Relaxed structures: P4/mmm Ba2Nb5O9(001) on F-43m InAs(110)

3 cells of Ba2Nb5O9(001) on 2 of InAs(110), with [100] along [1-10]; the film is strained by +3.3% and −2.6% in the plane and +0.0% along its normal. The learned potential PET-MAD placed the film on the substrate, for up to three pairs of terminations. DFT then relaxed up to 6 Å on each side of the interface, with the rest of the substrate held and the rest of the film rigid, and the same atoms of each slab alone.

The interface (22 As, 6 Ba, 22 In, 15 Nb and 27 O atoms), relaxed in r2SCAN+rVV10:
92
Lattice="4.3047 0 0 0 12.1754 0 0 0 50.4" pbc="T T F"
As 2.158 1.722 7.574
As 2.158 7.81 7.574
In 0.003 0.433 8.307
In 0.003 6.521 8.307
In 2.162 3.034 9.886
In 2.162 9.122 9.886
As 0.009 4.554 10.008
As 0.009 10.642 10.008
As 2.156 1.553 12.101
As 2.156 7.641 12.101
In 0.003 0.021 12.161
In 0.003 6.109 12.161
In 2.152 3.044 14.278
As 0 4.566 14.278
In 2.152 9.132 14.278
As 0 10.653 14.278
In 0 0 16.43
As 2.152 1.522 16.43
In 0 6.088 16.43
As 2.152 7.61 16.43
In 2.152 3.044 18.582
As 0 4.566 18.582
In 2.152 9.132 18.582
As 0 10.653 18.582
In 0 0 20.735
As 2.152 1.522 20.735
In 0 6.088 20.735
As 2.152 7.61 20.735
In 2.152 3.044 22.887
As 0 4.566 22.887
In 2.152 9.132 22.887
As 0 10.653 22.887
In 4.296 0.06 24.988
As 2.149 7.603 25.042
As 2.144 1.599 25.088
In 4.302 6.074 25.052
As 4.298 10.588 27.067
In 2.146 3.239 27.199
As 4.296 4.755 27.327
In 2.145 9.039 27.254
In 0.009 0.359 28.741
As 2.162 1.671 29.407
In 4.252 6.367 29.555
As 2.106 8.015 29.627
Ba 2.034 5.988 32.451
Ba 2.067 9.98 32.474
Ba 2.059 1.937 32.637
O 0.113 3.897 32.712
O 0.079 8.073 32.704
O 0.079 12.018 32.673
O 4.249 1.909 34.612
O 2.192 3.961 34.603
Nb 4.21 3.966 34.579
O 4.256 5.983 34.6
O 2.18 8.013 34.58
Nb 4.213 8.009 34.572
O 4.251 10.037 34.639
O 2.182 12.059 34.583
Nb 4.22 12.051 34.566
O 0.04 3.948 36.579
O 0.029 8.004 36.58
O 0.028 12.068 36.571
Ba 2.127 1.917 36.671
Ba 2.123 5.985 36.664
Ba 2.124 10.038 36.66
O 0.003 1.92 38.577
O 2.156 3.949 38.591
O 0.003 5.979 38.577
O 2.156 8.007 38.591
O 0.003 10.037 38.577
O 2.156 12.066 38.591
Nb 0.007 3.95 38.694
Nb 0.007 8.008 38.694
Nb 0.007 12.066 38.694
O 2.159 1.92 40.648
O 2.159 5.978 40.648
O 2.159 10.037 40.648
Nb 0.006 1.917 40.739
Nb 0.006 5.976 40.739
Nb 0.006 10.034 40.739
Nb 2.153 3.949 40.762
Nb 2.153 8.007 40.762
Nb 2.153 12.066 40.762
Nb 0.014 3.957 42.688
Nb 0.014 8.016 42.688
Nb 0.014 12.074 42.688
O 4.302 1.925 42.826
O 2.151 3.951 42.788
O 4.302 5.983 42.826
O 2.151 8.01 42.788
O 4.302 10.042 42.826
O 2.151 12.068 42.788

The strained slab of P4/mmm Ba2Nb5O9(001) alone (6 Ba, 15 Nb and 27 O atoms), relaxed in r2SCAN+rVV10:
48
Lattice="4.3047 0 0 0 12.1754 0 0 0 24" pbc="T T F"
O 4.289 4.015 6.925
O 4.289 8.074 6.925
O 4.289 12.132 6.925
Ba 2.139 1.986 7.006
Ba 2.139 6.045 7.006
Ba 2.139 10.103 7.006
O 2.138 4.015 8.85
O 2.138 8.074 8.85
O 2.138 12.132 8.85
O 4.29 1.986 8.86
Nb 4.29 4.015 8.869
O 4.29 6.045 8.86
Nb 4.29 8.074 8.869
O 4.29 10.103 8.86
Nb 4.29 12.132 8.869
O 4.291 4.016 10.846
O 4.291 8.074 10.846
O 4.291 12.133 10.846
Ba 2.138 1.986 11.011
Ba 2.138 6.044 11.011
Ba 2.138 10.103 11.011
O 4.288 1.986 12.861
O 2.136 4.015 12.876
O 4.288 6.044 12.861
O 2.136 8.073 12.876
O 4.288 10.103 12.861
O 2.136 12.132 12.876
Nb 4.292 4.015 12.979
Nb 4.292 8.074 12.979
Nb 4.292 12.132 12.979
O 2.14 1.986 14.933
O 2.14 6.044 14.933
O 2.14 10.103 14.933
Nb 4.291 1.983 15.024
Nb 2.133 4.014 15.047
Nb 4.291 6.042 15.024
Nb 2.133 8.073 15.047
Nb 4.291 10.1 15.024
Nb 2.133 12.131 15.047
Nb 4.299 4.023 16.973
Nb 4.299 8.081 16.973
Nb 4.299 12.14 16.973
O 4.283 1.991 17.11
O 2.132 4.017 17.073
O 4.283 6.049 17.11
O 2.132 8.076 17.073
O 4.283 10.108 17.11
O 2.132 12.134 17.073

The interface (22 As, 6 Ba, 22 In, 15 Nb and 27 O atoms), relaxed in r2SCAN+rVV10:
92
Lattice="4.3047 0 0 0 12.1754 0 0 0 48" pbc="T T F"
As 2.158 1.722 6.658
As 2.158 7.81 6.658
In 0.003 0.433 7.391
In 0.003 6.521 7.391
In 2.162 3.034 8.97
In 2.162 9.122 8.97
As 0.009 4.554 9.092
As 0.009 10.642 9.092
In 0.003 0.021 11.244
As 2.156 1.553 11.185
In 0.003 6.109 11.244
As 2.156 7.641 11.185
In 2.152 3.044 13.361
As 0 4.566 13.361
In 2.152 9.132 13.361
As 0 10.653 13.361
In 0 0 15.514
As 2.152 1.522 15.514
In 0 6.088 15.514
As 2.152 7.61 15.514
In 2.152 3.044 17.666
As 0 4.566 17.666
In 2.152 9.132 17.666
As 0 10.653 17.666
In 0 0 19.818
As 2.152 1.522 19.818
In 0 6.088 19.818
As 2.152 7.61 19.818
In 2.152 3.044 21.971
As 0 4.566 21.971
In 2.152 9.132 21.971
As 0 10.653 21.971
In 4.302 0.099 24.047
As 2.149 7.505 24.065
As 2.149 1.63 24.204
In 4.301 5.993 24.184
As 4.301 10.516 26.01
In 2.148 9.037 26.169
In 2.148 3.113 26.453
As 4.3 4.658 26.512
In 4.302 0.076 27.885
As 2.15 1.367 28.482
In 4.301 6.495 28.5
As 2.148 8.037 28.573
O 2.143 11.201 31.119
Nb 2.147 1.075 31.204
O 4.298 1.066 31.174
O 2.142 3.108 31.174
Nb 2.156 5.106 31.229
O 4.296 5.143 31.152
O 2.14 7.123 31.232
O 4.297 9.146 31.159
Nb 2.149 9.161 31.172
Nb 4.297 1.061 33.198
Nb 2.147 3.097 33.227
Nb 4.294 5.124 33.208
Nb 4.293 9.178 33.189
Nb 2.146 11.199 33.196
O 4.299 3.095 33.289
O 4.298 7.15 33.306
Nb 2.147 7.16 33.257
O 4.298 11.206 33.268
Nb 2.146 1.056 35.221
Nb 2.147 5.116 35.239
Nb 2.146 9.185 35.23
O 2.145 11.208 35.346
O 4.298 1.057 35.358
O 2.144 3.087 35.367
O 4.298 5.119 35.359
O 2.144 7.152 35.39
O 4.298 9.186 35.357
Ba 4.301 3.092 37.229
Ba 4.301 7.15 37.229
Ba 4.301 11.209 37.229
O 2.145 1.061 37.379
O 2.145 5.12 37.379
O 2.145 9.178 37.379
Nb 2.148 1.06 39.353
O 4.298 1.061 39.376
O 2.15 3.089 39.359
Nb 2.148 5.119 39.353
O 4.298 5.12 39.376
O 2.15 7.147 39.359
Nb 2.148 9.177 39.353
O 4.298 9.178 39.376
O 2.15 11.206 39.359
Ba 0.004 3.092 41.192
Ba 0.004 7.15 41.192
Ba 0.004 11.209 41.192
O 2.139 1.058 41.326
O 2.139 5.116 41.326
O 2.139 9.175 41.326

The strained slab of P4/mmm Ba2Nb5O9(001) alone (6 Ba, 15 Nb and 27 O atoms), relaxed in r2SCAN+rVV10:
48
Lattice="4.3047 0 0 0 12.1754 0 0 0 24" pbc="T T F"
O 2.14 3.073 6.931
O 2.139 7.132 6.931
O 2.139 11.19 6.931
Nb 2.147 1.044 7.047
O 4.292 1.044 6.962
Nb 2.147 5.103 7.047
O 4.292 5.103 6.962
Nb 2.148 9.161 7.047
O 4.292 9.161 6.962
Nb 4.29 1.044 8.988
Nb 2.142 3.073 8.998
Nb 4.29 5.103 8.988
Nb 2.142 7.131 8.998
Nb 4.29 9.161 8.988
Nb 2.142 11.19 8.998
O 4.294 3.073 9.076
O 4.294 7.132 9.076
O 4.294 11.19 9.076
Nb 2.141 1.044 11.021
Nb 2.141 5.103 11.021
Nb 2.142 9.161 11.021
O 4.294 1.044 11.145
O 2.14 3.073 11.139
O 4.294 5.103 11.145
O 2.14 7.132 11.139
O 4.294 9.161 11.145
O 2.14 11.19 11.139
Ba 4.295 3.074 13.01
Ba 4.295 7.132 13.01
Ba 4.295 11.191 13.01
O 2.14 1.043 13.159
O 2.14 5.102 13.159
O 2.14 9.16 13.159
Nb 2.143 1.042 15.134
O 2.144 3.071 15.14
Nb 2.143 5.101 15.134
O 2.144 7.13 15.14
Nb 2.143 9.159 15.134
O 2.144 11.188 15.14
O 4.293 1.043 15.156
O 4.293 5.102 15.156
O 4.293 9.16 15.156
Ba 4.303 3.074 16.973
Ba 4.303 7.132 16.973
Ba 4.303 11.191 16.973
O 2.134 1.04 17.107
O 2.134 5.098 17.107
O 2.134 9.157 17.107
